Relaxed structures: Ia-3 In2O3(100) on P-1 Ca2V2O7(101)

1 cell of In2O3(100) on 2 of Ca2V2O7(101), with [010] along [1-1-1]; the film is strained by +1.6% and −4.6% in the plane and +1.7% along its normal. The learned potential PET-MAD placed the film on the substrate, for up to three pairs of terminations. DFT then relaxed up to 6 Å on each side of the interface, with the rest of the substrate held and the rest of the film rigid, and the same atoms of each slab alone.

The interface (32 Ca, 64 In, 208 O and 32 V atoms), relaxed in r2SCAN+rVV10:
336
Lattice="6.5908 7.2178 0 -7.2397 7.2178 0 0 0 60.48" pbc="T T F"
O -3.511 8.334 7.212
O 3.404 8.334 7.212
Ca -1.065 1.218 7.977
Ca -1.39 8.436 7.977
O 1.129 1.813 8.234
O 0.804 9.031 8.234
V -4.679 8.076 8.384
V 2.236 8.076 8.384
O -4.997 6.483 8.635
O 1.918 6.483 8.635
O -1.367 6.729 9.338
O 5.548 6.729 9.338
O -1.38 2.959 9.408
O -1.705 10.177 9.408
O -3.862 8.453 9.999
O 3.053 8.453 9.999
Ca 0.791 3.172 10.218
Ca 0.467 10.39 10.218
O -3.856 3.957 10.261
O 3.06 3.957 10.261
V -2.713 2.744 10.441
V -3.037 9.962 10.441
Ca -4.193 6.163 10.941
Ca 2.722 6.163 10.941
V -0.676 6.676 10.854
V -1.001 13.894 10.854
O 0.404 5.375 10.994
O 0.08 12.592 10.994
O 0.493 0.954 11.23
O 0.169 8.172 11.23
O -2.152 2.652 12.025
O -1.986 6.436 11.958
O 4.929 6.436 11.958
O -2.477 9.869 12.025
O 0.947 3.08 12.523
O 0.623 10.298 12.523
O -4.643 7.587 12.729
O 2.272 7.588 12.729
O -3.958 4.828 13.039
O 2.957 4.828 13.039
V -5.965 8.556 13.078
V 0.95 8.557 13.078
Ca -1.61 4.503 13.31
Ca -1.935 11.72 13.31
Ca -2.575 8.106 13.648
Ca 4.341 8.106 13.648
O 0.077 0.565 13.917
V 1.782 4.042 13.885
O -0.247 7.783 13.917
V 1.457 11.259 13.885
O 0.448 5.014 14.211
O 0.124 12.232 14.211
O -5.126 9.512 14.435
O 1.79 9.512 14.435
O -1.739 2.798 14.965
O -2.063 10.016 14.965
O -2.222 6.179 15.052
O 4.694 6.179 15.052
O -4.347 4.405 15.713
O 2.569 4.405 15.713
Ca -0.027 6.465 15.933
Ca -0.351 13.683 15.933
O -4.628 7.167 15.986
O 2.287 7.167 15.986
V -3.533 5.882 16.144
V 3.383 5.882 16.144
V -1.134 2.761 16.557
V -1.458 9.979 16.557
O -0.038 1.477 16.715
O -0.362 8.695 16.715
Ca -4.964 9.396 16.768
Ca 1.951 9.396 16.768
O -0.32 4.239 16.988
O -0.644 11.457 16.988
O -2.445 2.465 17.65
O -2.769 9.683 17.65
O -2.927 5.846 17.736
O 3.988 5.846 17.736
O 0.135 6.349 18.266
O -0.189 13.567 18.266
O 1.801 3.63 18.49
O 1.476 10.848 18.49
V 0.467 4.602 18.816
O -4.744 8.078 18.784
O 2.172 8.078 18.784
V 0.143 11.82 18.816
Ca -2.416 7.755 19.053
Ca 4.499 7.755 19.053
Ca -3.056 4.141 19.391
Ca -3.38 11.359 19.391
V -5.939 7.294 19.627
V 0.976 7.294 19.627
O -0.728 3.818 19.66
O -1.053 11.036 19.66
O -0.033 1.048 19.953
O -0.357 8.266 19.953
O 1.308 5.546 20.178
O 0.984 12.764 20.178
O -2.545 6.051 20.708
O 4.371 6.051 20.708
O -3.027 9.431 20.794
O 3.888 9.431 20.794
O -5.152 7.657 21.455
O 1.763 7.657 21.455
Ca -0.508 2.5 21.676
O 1.806 3.201 21.728
Ca -0.832 9.718 21.676
O 1.481 10.419 21.728
V -4.338 9.135 21.886
V 2.577 9.135 21.886
V -1.939 6.014 22.3
V 4.976 6.014 22.3
O -0.844 4.729 22.458
Ca -5.445 5.431 22.51
Ca 1.47 5.431 22.51
O -1.168 11.947 22.458
O -1.125 7.491 22.731
O 5.79 7.491 22.731
O -3.25 5.717 23.392
O 3.665 5.717 23.392
O -3.733 9.098 23.478
O 3.182 9.098 23.478
O -0.346 2.384 24.008
O -0.671 9.602 24.008
O -5.92 6.882 24.233
O 0.995 6.882 24.233
O 1.691 4.113 24.527
O 1.366 11.331 24.527
V -0.014 0.637 24.559
V -0.338 7.854 24.559
Ca -2.897 3.79 24.795
Ca -3.222 11.008 24.795
Ca -3.897 7.319 25.112
Ca 3.062 7.34 25.069
V 0.52 3.346 25.405
O -1.568 7.081 25.358
O 5.37 7.074 25.383
V 0.158 10.578 25.368
O -0.805 4.353 25.62
O -1.158 11.58 25.632
O 0.464 8.793 25.911
O 0.771 1.562 25.954
O -3.445 9.171 26.405
O 3.387 5.508 26.512
O 3.451 9.164 26.458
O -3.532 5.438 26.641
O 1.366 3.701 27.163
O 0.869 10.888 27.191
Ca -1.313 5.886 27.289
Ca -1.642 13.07 27.386
O 0.982 6.453 27.616
V 2.151 5.203 27.692
O -5.904 6.414 27.725
V -4.831 5.09 27.767
O -1.595 3.547 28.024
V -2.819 9.162 27.965
V 4.056 9.185 28.023
O -1.599 8.015 28.158
O 5.223 8.003 28.223
Ca 0.669 8.713 28.171
O -1.972 10.752 28.165
Ca 1.027 1.469 28.404
O -4.016 8.943 29.116
O 2.747 8.938 29.09
O 2.921 5.228 29.173
O -4.276 4.706 29.288
V -0.961 3.936 29.623
O 0.616 3.6 29.727
V -1.356 11.063 29.802
O -1.181 12.686 29.84
O -1.215 5.652 29.85
O -0.035 9.943 30.219
O -1.871 2.88 30.602
O 0.889 1.212 30.675
O -2.598 10.652 30.843
Ca 2.404 10.171 31.095
Ca 3.707 5.564 31.39
In -4.774 9.322 31.579
In -1.423 5.745 31.879
In -0.661 1.714 32.003
In -1.063 9.264 32.094
O -3.078 8.598 32.527
O 2.672 3.897 32.713
O -0.573 4.084 32.713
O 2.573 6.811 32.795
O 5.716 6.895 32.757
O 0.999 9.451 32.778
O -3.19 5.412 32.878
O -0.825 7.336 33.029
O 4.124 9.274 33.127
O -1.305 10.927 33.313
O 1.025 1.793 33.356
In 1.081 7.561 34.019
In 0.943 3.793 34.124
In -2.847 7.256 34.147
In 4.134 7.363 34.123
In -2.358 3.856 34.175
In -6.562 7.116 34.198
In -3.137 10.709 34.246
In 0.481 10.767 34.35
O 0.713 5.717 35.113
O 4.305 5.38 35.169
O -4.712 7.331 35.174
O 2.41 10.837 35.237
O -0.767 3.404 35.543
O -2.565 8.999 35.475
O 0.278 9.038 35.545
O 0.183 12.534 35.47
O 2.422 3.455 35.649
O -2.421 5.711 35.561
O 2.63 7.622 35.621
O 5.778 7.652 35.594
In -4.403 5.499 36.417
In 2.5 5.561 36.373
In -0.711 5.272 36.721
In -4.379 8.868 36.721
In -1.521 12.984 36.749
In 2.107 9.323 36.761
In -0.802 1.926 37.075
In -1.144 9.082 37.098
O 1.19 2.102 37.905
O -4.439 6.983 37.946
O -1.215 7.029 37.859
O 3.801 8.916 37.905
O -1.03 11.21 37.859
O 2.193 11.255 37.947
O 1.087 5.439 37.956
O 3.904 5.579 37.955
O -1.04 3.762 38.303
O 6.032 7.258 38.303
O 0.678 8.97 38.339
O -2.928 9.266 38.338
In -2.832 3.451 39.345
In 0.848 3.705 39.316
In 0.462 7.059 39.287
In -2.772 7.314 39.315
In 4.143 7.314 39.316
In -6.007 7.57 39.345
In 0.524 10.923 39.316
In -2.712 11.177 39.287
O 2.737 3.65 40.329
O -2.618 5.362 40.293
O 2.255 7.37 40.328
O 0.369 12.875 40.293
O 0.609 1.971 40.678
O 0.505 5.307 40.726
O 4.487 5.711 40.726
O -1.104 7.646 40.685
O 4.382 9.048 40.675
O -1.144 10.591 40.684
O -4.327 7.6 40.772
O 2.081 10.637 40.771
In -4.42 5.51 41.534
In 2.495 5.511 41.57
In -1.185 5.763 41.902
In 2.555 8.865 41.887
In -4.805 9.372 41.889
In -1.064 12.475 41.901
In -1.125 9.118 42.22
In -0.801 1.902 42.256
O -0.706 3.992 43.018
O 5.701 7.029 43.018
O 2.517 4.038 43.106
O -3.011 5.579 43.114
O 2.477 6.983 43.105
O -3.115 8.916 43.064
O 0.866 9.32 43.064
O 0.762 12.657 43.115
O 1.003 1.752 43.498
O -0.883 7.258 43.462
O 3.988 9.266 43.497
O -1.365 10.979 43.462
In -2.387 3.959 44.446
In -6.453 7.059 44.446
In 0.849 3.705 44.475
In -2.772 7.314 44.474
In 4.143 7.314 44.474
In 0.908 7.57 44.503
In -3.156 10.669 44.504
In 0.524 10.922 44.475
O 4.298 5.362 45.452
O 0.694 5.658 45.452
O -4.661 7.37 45.487
O 2.412 10.868 45.488
O -0.82 3.373 45.843
O 5.811 7.646 45.844
O -2.533 9.048 45.834
O 0.285 9.189 45.836
O 2.405 3.419 45.93
O -2.429 5.711 45.885
O 2.588 7.6 45.931
O 0.18 12.524 45.885
In -4.413 5.492 46.727
In 2.511 5.542 46.695
In -0.741 5.313 47.032
In -4.367 8.846 47.013
In 2.101 9.364 47.064
In -1.501 12.967 47.054
In -0.837 1.922 47.362
In -1.128 9.001 47.397
O -1.072 11.127 48.051
O -4.395 6.986 48.189
O -1.305 6.982 48.202
O 3.806 8.95 48.24
O 1.157 2.114 48.303
O 1.096 5.553 48.257
O 2.161 11.23 48.288
O 3.928 5.612 48.381
O -1.031 3.818 48.595
O 6.037 7.295 48.609
O -2.962 9.2 48.576
O 0.686 8.914 48.651
In 0.878 3.833 49.507
In -5.922 7.51 49.513
In -2.745 11.034 49.465
In 0.409 10.84 49.588
In -2.811 3.654 49.663
In 0.274 7.03 49.718
In 4.219 7.385 49.658
In -2.788 7.433 49.852
O 0.293 12.849 50.363
O 2.72 3.629 50.513
O 2.231 7.322 50.638
O -2.878 5.445 50.706
O -1.086 7.933 50.919
O 4.426 9.182 50.918
O -1.316 10.726 50.919
O -4.546 7.744 51.037
O 0.498 5.208 51.082
O 1.86 10.697 51.2
In 2.475 5.377 51.546
O 4.405 6.11 51.635
In -4.613 5.731 51.794
In 2.593 8.966 51.786
In -0.998 12.415 52.042
O 0.569 12.713 53.256

The strained slab of Ia-3 In2O3(100) alone (64 In and 96 O atoms), relaxed in r2SCAN+rVV10:
160
Lattice="6.5908 7.2178 0 -7.2397 7.2178 0 0 0 35.84" pbc="T T F"
O 0.776 1.871 6.57
In -4.899 9.41 7.781
In -0.641 1.707 8.032
In -1.296 5.664 7.977
O -3.068 8.505 8.213
In -1.118 9.203 8.256
O -0.52 3.953 8.608
O 0.861 9.394 8.733
O 5.884 6.91 8.78
O 2.669 3.883 8.885
O -3.098 5.441 8.909
O 2.436 6.667 8.913
O 4.213 9.191 9.125
O -0.885 7.273 9.176
O -1.366 10.94 9.304
O 1.034 1.788 9.456
In 4.126 7.195 9.961
In 1.073 7.587 10.088
In -2.426 3.768 10.157
In 0.939 3.81 10.207
In -2.866 7.239 10.159
In -6.564 7.114 10.294
In -3.143 10.803 10.336
In 0.479 10.784 10.288
O 4.315 5.417 11.235
O 0.662 5.717 11.172
O -4.697 7.33 11.203
O 2.38 10.813 11.223
O -2.583 9.003 11.444
O -0.81 3.4 11.527
O 0.185 12.501 11.505
O -2.462 5.681 11.591
O 2.655 7.641 11.63
O 5.753 7.639 11.629
O 0.254 9.081 11.56
O 2.418 3.497 11.757
In -4.417 5.485 12.445
In 2.478 5.62 12.411
In -0.751 5.263 12.748
In -4.394 8.879 12.751
In 2.089 9.315 12.776
In -1.525 12.997 12.792
In -0.832 1.919 13.08
In -1.163 9.085 13.111
O 1.167 2.102 13.93
O -1.238 7.029 13.884
O 3.777 8.915 13.93
O -1.054 11.209 13.884
O 1.063 5.438 13.981
O 3.88 5.578 13.98
O -4.462 6.982 13.971
O 2.169 11.255 13.972
O -1.064 3.761 14.328
O 6.009 7.257 14.328
O 0.655 8.969 14.364
O -2.951 9.265 14.363
In 0.824 3.704 15.341
In 0.439 7.058 15.312
In -2.796 7.313 15.34
In 4.12 7.313 15.34
In 0.5 10.923 15.341
In -2.735 11.177 15.312
In -2.855 3.45 15.37
In -6.03 7.569 15.37
O -2.641 5.361 16.318
O 0.346 12.875 16.318
O 2.713 3.649 16.354
O 2.231 7.369 16.353
O 0.586 1.97 16.702
O -1.128 7.645 16.71
O 4.359 9.047 16.7
O -1.168 10.591 16.709
O 0.481 5.306 16.751
O 4.463 5.711 16.751
O -4.351 7.599 16.797
O 2.057 10.636 16.796
In -4.444 5.509 17.559
In 2.471 5.51 17.595
In -1.209 5.762 17.927
In 2.531 8.865 17.912
In -4.828 9.371 17.914
In -1.088 12.475 17.926
In -1.148 9.117 18.245
In -0.825 1.902 18.281
O -0.73 3.991 19.043
O 5.677 7.029 19.043
O 2.493 4.037 19.131
O -3.035 5.578 19.139
O 2.453 6.982 19.13
O -3.138 8.915 19.089
O 0.842 9.319 19.089
O 0.739 12.656 19.14
O 0.979 1.752 19.523
O -0.907 7.257 19.487
O 3.964 9.265 19.521
O -1.388 10.979 19.487
In 0.825 3.705 20.5
In -2.411 3.959 20.471
In -6.476 7.058 20.471
In -2.796 7.313 20.499
In 4.119 7.313 20.499
In 0.885 7.569 20.528
In -3.179 10.668 20.529
In 0.5 10.922 20.5
O 4.274 5.361 21.477
O 0.67 5.657 21.477
O -4.684 7.369 21.512
O 2.389 10.867 21.513
O -0.843 3.373 21.868
O -2.452 5.711 21.91
O 5.787 7.645 21.869
O -2.556 9.047 21.859
O 0.261 9.188 21.861
O 0.157 12.524 21.91
O 2.382 3.419 21.955
O 2.564 7.6 21.956
In 2.488 5.541 22.72
In -4.436 5.492 22.752
In -4.391 8.845 23.038
In -0.765 5.312 23.057
In 2.077 9.364 23.089
In -1.525 12.966 23.078
In -0.86 1.922 23.387
In -1.152 9.001 23.422
O -1.095 11.126 24.076
O -4.418 6.985 24.213
O -1.329 6.981 24.227
O 1.134 2.113 24.328
O 1.072 5.552 24.282
O 3.783 8.949 24.265
O 2.138 11.23 24.313
O 3.904 5.611 24.406
O -1.055 3.817 24.62
O 6.014 7.294 24.634
O -2.986 9.199 24.601
O 0.663 8.913 24.676
In 0.854 3.832 25.532
In -5.945 7.509 25.538
In -2.769 11.033 25.49
In 0.386 10.839 25.613
In -2.834 3.653 25.688
In 0.251 7.029 25.743
In 4.195 7.384 25.683
In -2.812 7.432 25.877
O 0.269 12.848 26.388
O 2.697 3.628 26.538
O -2.901 5.444 26.731
O 2.208 7.321 26.663
O -1.109 7.932 26.944
O 4.403 9.181 26.943
O -1.34 10.726 26.944
O 0.474 5.207 27.107
O -4.569 7.743 27.062
O 1.836 10.697 27.225
In 2.451 5.376 27.571
O 4.381 6.109 27.66
In -4.637 5.73 27.819
In 2.57 8.965 27.811
In -1.022 12.415 28.067
O 0.545 12.713 29.281

The interface (32 Ca, 64 In, 208 O and 32 V atoms), relaxed in r2SCAN+rVV10:
336
Lattice="6.5908 7.2178 0 -7.2397 7.2178 0 0 0 61.44" pbc="T T F"
O -3.511 8.334 6.907
O 3.404 8.334 6.907
Ca -1.065 1.218 7.672
Ca -1.39 8.436 7.672
O 1.129 1.813 7.929
O 0.804 9.031 7.929
V -4.679 8.076 8.079
V 2.236 8.076 8.079
O -4.997 6.483 8.33
O 1.918 6.483 8.33
O -1.367 6.729 9.033
O 5.548 6.729 9.033
O -1.38 2.959 9.103
O -1.705 10.177 9.103
O -3.862 8.453 9.694
O 3.053 8.453 9.694
Ca 0.791 3.172 9.913
Ca 0.467 10.39 9.913
O -3.856 3.957 9.956
O 3.06 3.957 9.956
V -2.713 2.744 10.136
V -3.037 9.962 10.136
V -0.676 6.676 10.549
V -1.001 13.894 10.549
Ca -4.193 6.163 10.636
Ca 2.722 6.163 10.636
O 0.404 5.375 10.689
O 0.08 12.592 10.689
O 0.493 0.954 10.925
O 0.169 8.172 10.925
O -2.152 2.652 11.72
O -1.986 6.436 11.652
O 4.929 6.436 11.652
O -2.477 9.869 11.72
O 0.947 3.08 12.217
O 0.623 10.298 12.217
O -4.643 7.587 12.424
O 2.272 7.588 12.424
O -3.958 4.828 12.734
O 2.957 4.828 12.734
V -5.965 8.556 12.773
V 0.95 8.557 12.773
Ca -1.61 4.503 13.005
Ca -1.935 11.72 13.005
Ca -2.575 8.106 13.343
Ca 4.341 8.106 13.343
O 0.077 0.565 13.612
V 1.782 4.042 13.58
O -0.247 7.783 13.612
V 1.457 11.259 13.58
O 0.448 5.014 13.905
O 0.124 12.232 13.905
O -5.126 9.512 14.13
O 1.79 9.512 14.13
O -1.739 2.798 14.66
O -2.222 6.179 14.746
O 4.694 6.179 14.746
O -2.063 10.016 14.66
O -4.347 4.405 15.408
O 2.569 4.405 15.408
Ca -0.027 6.465 15.628
Ca -0.351 13.683 15.628
O -4.628 7.167 15.681
O 2.287 7.167 15.681
V -3.533 5.882 15.838
V 3.383 5.882 15.838
V -1.134 2.761 16.252
V -1.458 9.979 16.252
O -0.038 1.477 16.41
O -0.362 8.695 16.41
Ca -4.964 9.396 16.462
Ca 1.951 9.396 16.462
O -0.32 4.239 16.683
O -0.644 11.457 16.683
O -2.445 2.465 17.344
O -2.769 9.683 17.344
O -2.927 5.846 17.431
O 3.988 5.846 17.431
O 0.135 6.349 17.96
O -0.189 13.567 17.96
O 1.801 3.63 18.185
O 1.476 10.848 18.185
V 0.467 4.602 18.511
O -4.744 8.078 18.479
O 2.172 8.078 18.479
V 0.143 11.82 18.511
Ca -2.416 7.755 18.748
Ca 4.499 7.755 18.748
Ca -3.056 4.141 19.085
Ca -3.38 11.359 19.085
V -5.939 7.294 19.322
V 0.976 7.294 19.322
O -0.728 3.818 19.354
O -1.053 11.036 19.354
O -0.033 1.048 19.648
O -0.357 8.266 19.648
O 1.308 5.546 19.872
O 0.984 12.764 19.872
O -2.545 6.051 20.402
O 4.371 6.051 20.402
O -3.027 9.431 20.489
O 3.888 9.431 20.489
O -5.152 7.657 21.15
O 1.763 7.657 21.15
Ca -0.508 2.5 21.371
O 1.806 3.201 21.423
Ca -0.832 9.718 21.371
O 1.481 10.419 21.423
V -4.338 9.135 21.581
V 2.577 9.135 21.581
V -1.939 6.014 21.995
V 4.976 6.014 21.995
O -0.844 4.729 22.152
Ca -5.445 5.431 22.205
Ca 1.47 5.431 22.205
O -1.168 11.947 22.152
O -1.125 7.491 22.425
O 5.79 7.491 22.425
O -3.25 5.717 23.087
O 3.665 5.717 23.087
O -3.733 9.098 23.173
O 3.182 9.098 23.173
O -0.346 2.384 23.703
O -0.671 9.602 23.703
O -5.92 6.882 23.927
O 0.995 6.882 23.927
O 1.691 4.113 24.221
O 1.366 11.331 24.221
V -0.014 0.637 24.253
V -0.338 7.854 24.253
Ca -2.897 3.79 24.49
Ca -3.222 11.008 24.49
Ca -3.857 7.409 24.792
Ca 3.066 7.422 24.827
V 0.498 3.33 25.065
O -1.514 7.072 25.106
O 5.393 7.087 25.115
V 0.173 10.55 25.057
O -0.826 4.293 25.449
O -1.154 11.517 25.413
O 0.863 1.585 25.585
O 0.543 8.79 25.592
O -3.506 5.451 26.062
O -3.265 9.27 26.1
O 3.326 5.523 26.209
O 3.755 9.429 26.207
O 1.259 3.641 26.931
O 0.989 10.858 26.858
Ca -1.43 5.761 27.131
O -5.909 6.412 27.078
V -4.784 5.149 27.195
Ca -1.717 12.882 27.194
V 2.024 5.174 27.314
O 0.847 6.415 27.317
V -2.768 9.166 27.73
Ca 1.002 1.285 27.846
V 4.263 9.295 27.809
O -1.619 7.913 27.925
O 5.291 7.984 27.881
Ca 0.598 8.713 27.903
O -2.042 10.626 28.248
O -1.412 3.537 28.616
O -3.981 5.081 28.652
O -4.172 8.875 28.679
O 2.875 8.972 28.709
O 2.674 5.062 28.831
O -0.849 12.654 29.306
O 0.212 10.122 29.726
O 0.381 2.038 30.05
Ca 2.546 3.273 30.128
V -1.053 11.227 30.079
Ca 2.401 10.689 30.188
V -0.611 3.346 30.281
O -2.696 10.8 30.862
O 0.533 4.449 31.084
O -1.892 3.101 31.315
O -0.562 11.716 31.749
O -4.202 4.841 31.831
In -2.332 11.312 32.857
In -2.591 4.936 32.981
In 1.084 4.657 33.158
In 0.875 11.907 33.264
O 3.182 4.997 33.648
O -0.899 4.301 33.923
O -5.764 6.729 34.026
O -2.37 6.745 33.999
O 0.864 9.796 33.974
O -2.544 9.641 34.054
O 1.36 2.921 34.347
O 0.962 6.372 34.36
O -1.006 11.909 34.468
O -3.933 4.55 34.62
In -4.078 6.582 35.292
In -0.809 9.898 35.277
In -4.053 10.194 35.349
In -0.876 6.244 35.353
In 2.738 6.25 35.382
In 2.333 9.896 35.437
In -0.667 13.733 35.432
In -0.369 2.94 35.475
O -2.338 2.826 36.347
O 4.662 6.373 36.319
O -0.625 8.059 36.377
O -4.297 8.402 36.398
O -0.149 1.175 36.642
O 2.47 8.011 36.611
O 2.583 4.603 36.716
O -0.248 4.622 36.756
O -5.736 6.093 36.823
O -2.557 6.184 36.847
O -2.344 10.282 36.83
O 0.809 10.333 36.821
In -2.452 8.233 37.591
In 4.446 8.214 37.584
In -2.089 4.407 37.921
In 0.781 8.463 37.946
In -2.824 12.032 37.919
In -5.696 7.958 37.959
In 1.169 4.61 38.326
In 0.842 11.823 38.293
O -2.151 2.47 39.15
O 1.072 2.516 39.062
O -3.759 4.81 39.108
O 1.256 6.696 39.062
O 4.48 6.742 39.149
O -1.149 11.623 39.108
O -3.863 8.147 39.158
O -1.045 8.286 39.158
O 2.969 4.459 39.54
O -0.637 4.755 39.542
O -5.991 6.468 39.506
O 1.081 9.964 39.506
In -0.483 2.802 40.519
In -4.102 6.412 40.518
In 2.814 6.411 40.518
In -0.421 6.667 40.49
In -4.487 9.766 40.49
In -0.807 10.021 40.518
In 2.873 10.274 40.548
In -1.191 13.373 40.547
O -0.328 0.85 41.496
O -2.213 6.356 41.531
O 2.659 8.364 41.496
O -2.695 10.075 41.532
O 1.186 3.134 41.887
O -4.341 4.678 41.878
O 1.146 6.08 41.888
O -4.445 8.014 41.929
O -0.463 8.419 41.929
O -0.568 11.755 41.88
O -2.04 3.088 41.974
O 4.369 6.125 41.975
In 4.462 8.216 42.737
In -2.454 8.215 42.773
In 1.105 1.25 43.104
In -2.513 4.86 43.09
In 1.227 7.963 43.105
In -2.394 11.572 43.092
In 1.166 4.607 43.423
In 0.843 11.823 43.459
O -5.659 6.696 44.221
O 0.747 9.734 44.221
O -0.721 1.068 44.317
O -0.825 4.405 44.267
O 3.156 4.81 44.267
O -2.435 6.742 44.307
O 3.053 8.147 44.317
O -2.476 9.688 44.308
O 1.406 2.746 44.665
O -3.947 4.459 44.699
O 0.924 6.468 44.664
O -0.962 11.973 44.7
In 2.429 9.766 45.648
In -0.745 13.884 45.648
In -0.482 2.803 45.677
In -0.867 6.155 45.706
In -4.102 6.411 45.677
In 2.813 6.412 45.677
In -0.807 10.02 45.678
In -4.043 10.274 45.707
O -2.371 2.857 46.691
O 4.702 6.356 46.69
O -0.653 8.068 46.655
O -4.256 8.364 46.655
O -0.243 4.537 47.039
O 2.574 4.678 47.037
O -5.769 6.079 47.047
O 0.861 10.352 47.046
O -0.139 1.201 47.088
O -2.546 6.125 47.134
O 2.47 8.014 47.088
O -2.364 10.306 47.133
In -2.454 8.216 47.878
In 4.461 8.216 47.902
In -2.081 4.344 48.239
In 4.41 4.87 48.239
In -5.71 8.003 48.266
In 0.803 8.429 48.266
In 1.166 4.607 48.584
In 0.841 11.825 48.605
O 1.062 2.56 49.339
O 1.267 6.654 49.341
O -2.107 2.485 49.369
O 4.434 6.728 49.369
O -3.877 8.218 49.493
O -1.032 8.216 49.494
O -3.772 4.784 49.577
O -1.138 11.653 49.577
O 2.987 4.488 49.799
O -0.658 4.728 49.798
O -5.974 6.447 49.863
O 1.065 9.989 49.863
In -4.069 6.523 50.768
In -0.403 6.533 50.771
In -4.508 9.899 50.771
In -0.838 9.911 50.767
In 2.995 10.124 50.802
In -1.315 13.529 50.799
In -0.483 2.898 50.916
In 2.812 6.317 50.919
O -0.295 0.92 51.647
O 2.622 8.297 51.647
O -2.246 6.446 51.735
O -2.664 9.997 51.735
O -2.116 3.045 52.238
O 1.297 3.122 52.169
O 1.029 6.099 52.172
O 4.447 6.177 52.236
O -4.468 7.741 52.613
O -0.44 8.7 52.615
In -2.454 8.221 52.768
In 4.46 8.218 53.227
In 0.979 1.408 53.288
In 1.349 7.812 53.291
O -0.494 1.047 54.524
O 2.824 8.168 54.526

The strained slab of Ia-3 In2O3(100) alone (64 In and 96 O atoms), relaxed in r2SCAN+rVV10:
160
Lattice="6.5908 7.2178 0 -7.2397 7.2178 0 0 0 36" pbc="T T F"
O -4.109 4.638 6.579
O -0.802 11.778 6.579
In -2.637 4.996 7.816
In -2.274 11.421 7.816
In 0.84 11.817 7.851
In 1.165 4.599 8.277
O -0.85 4.12 8.49
O 3.179 5.079 8.489
O -5.736 6.632 8.859
O -2.325 6.72 8.929
O -2.586 9.697 8.929
O 0.826 9.784 8.858
O 1.378 2.865 9.374
O 0.951 6.333 9.375
O -3.886 4.52 9.474
O -1.024 11.897 9.473
In -4.1 6.501 10.176
In -0.811 9.915 10.175
In -0.444 2.918 10.327
In -0.89 6.275 10.326
In 2.773 6.28 10.327
In 2.305 9.91 10.294
In -4.02 10.14 10.325
In -0.625 13.724 10.294
O -2.352 2.817 11.232
O 4.682 6.381 11.231
O -0.634 8.085 11.298
O -4.276 8.331 11.298
O -0.147 1.169 11.522
O 2.476 8.029 11.523
O -0.261 4.593 11.621
O 2.591 4.604 11.62
O -5.731 6.086 11.727
O 0.82 10.33 11.727
O -2.557 6.159 11.766
O -2.353 10.257 11.766
In -2.455 8.208 12.509
In 4.46 8.208 12.485
In -2.094 4.383 12.827
In -2.816 12.033 12.826
In -5.699 7.946 12.853
In 0.789 8.469 12.853
In 1.165 4.598 13.218
In 0.841 11.817 13.193
O 1.071 2.508 13.965
O -3.76 4.802 14.011
O 1.255 6.688 13.965
O -1.15 11.615 14.011
O -2.152 2.462 14.052
O 4.479 6.734 14.051
O -3.863 8.139 14.061
O -1.046 8.278 14.061
O 2.968 4.451 14.443
O -0.638 4.747 14.444
O -5.992 6.459 14.408
O 1.081 9.956 14.408
In -0.483 2.794 15.421
In -4.102 6.404 15.421
In 2.813 6.403 15.421
In -0.422 6.659 15.392
In -4.487 9.758 15.392
In -0.807 10.013 15.421
In -1.192 13.365 15.45
In 2.872 10.266 15.45
O -0.329 0.842 16.398
O -2.214 6.348 16.433
O 2.658 8.356 16.398
O -2.696 10.067 16.434
O 1.185 3.126 16.79
O -4.342 4.67 16.78
O 1.145 6.071 16.791
O -4.446 8.006 16.831
O -0.464 8.411 16.831
O -0.568 11.746 16.783
O -2.04 3.08 16.877
O 4.368 6.117 16.878
In 4.461 8.207 17.64
In -2.454 8.207 17.675
In 1.105 1.242 18.007
In -2.514 4.852 17.992
In 1.226 7.955 18.007
In -2.394 11.563 17.995
In 1.165 4.599 18.326
In 0.842 11.815 18.362
O -5.66 6.688 19.124
O 0.747 9.726 19.124
O -0.721 1.06 19.22
O -0.825 4.397 19.17
O 3.155 4.802 19.17
O -2.436 6.734 19.21
O 3.052 8.139 19.22
O -2.476 9.68 19.211
O 1.405 2.738 19.567
O -3.947 4.451 19.602
O 0.924 6.459 19.567
O -0.962 11.965 19.603
In -0.483 2.795 20.58
In -0.868 6.147 20.609
In -4.102 6.403 20.579
In 2.813 6.404 20.58
In 2.428 9.758 20.551
In -0.808 10.012 20.58
In -4.043 10.266 20.609
In -0.746 13.876 20.551
O -2.372 2.849 21.593
O 4.701 6.348 21.592
O -0.653 8.06 21.557
O -4.257 8.356 21.557
O -0.244 4.529 21.942
O 2.574 4.67 21.939
O -5.77 6.071 21.95
O 0.86 10.344 21.949
O -0.14 1.193 21.99
O -2.547 6.117 22.036
O 2.469 8.006 21.99
O -2.365 10.298 22.036
In -2.455 8.207 22.781
In 4.46 8.208 22.805
In -2.082 4.336 23.142
In 4.41 4.862 23.141
In -5.711 7.995 23.168
In 0.802 8.421 23.169
In 1.165 4.599 23.487
In 0.84 11.817 23.508
O 1.061 2.552 24.242
O 1.266 6.646 24.243
O -2.108 2.477 24.272
O 4.434 6.72 24.271
O -3.877 8.21 24.395
O -1.033 8.208 24.397
O -3.773 4.776 24.479
O -1.138 11.645 24.48
O 2.986 4.48 24.702
O -0.659 4.72 24.701
O -5.974 6.439 24.765
O 1.065 9.981 24.765
In -4.07 6.515 25.67
In -0.403 6.525 25.674
In -4.509 9.891 25.674
In -0.839 9.902 25.67
In 2.994 10.116 25.705
In -1.316 13.521 25.701
In -0.483 2.89 25.818
In 2.811 6.309 25.821
O -0.295 0.912 26.549
O 2.621 8.289 26.55
O -2.246 6.438 26.638
O -2.665 9.989 26.637
O -2.117 3.037 27.14
O 1.296 3.114 27.072
O 1.029 6.09 27.075
O 4.447 6.169 27.138
O -4.469 7.733 27.516
O -0.441 8.692 27.518
In -2.454 8.213 27.671
In 4.459 8.21 28.129
In 0.978 1.4 28.191
In 1.348 7.804 28.193
O -0.495 1.039 29.427
O 2.823 8.159 29.429
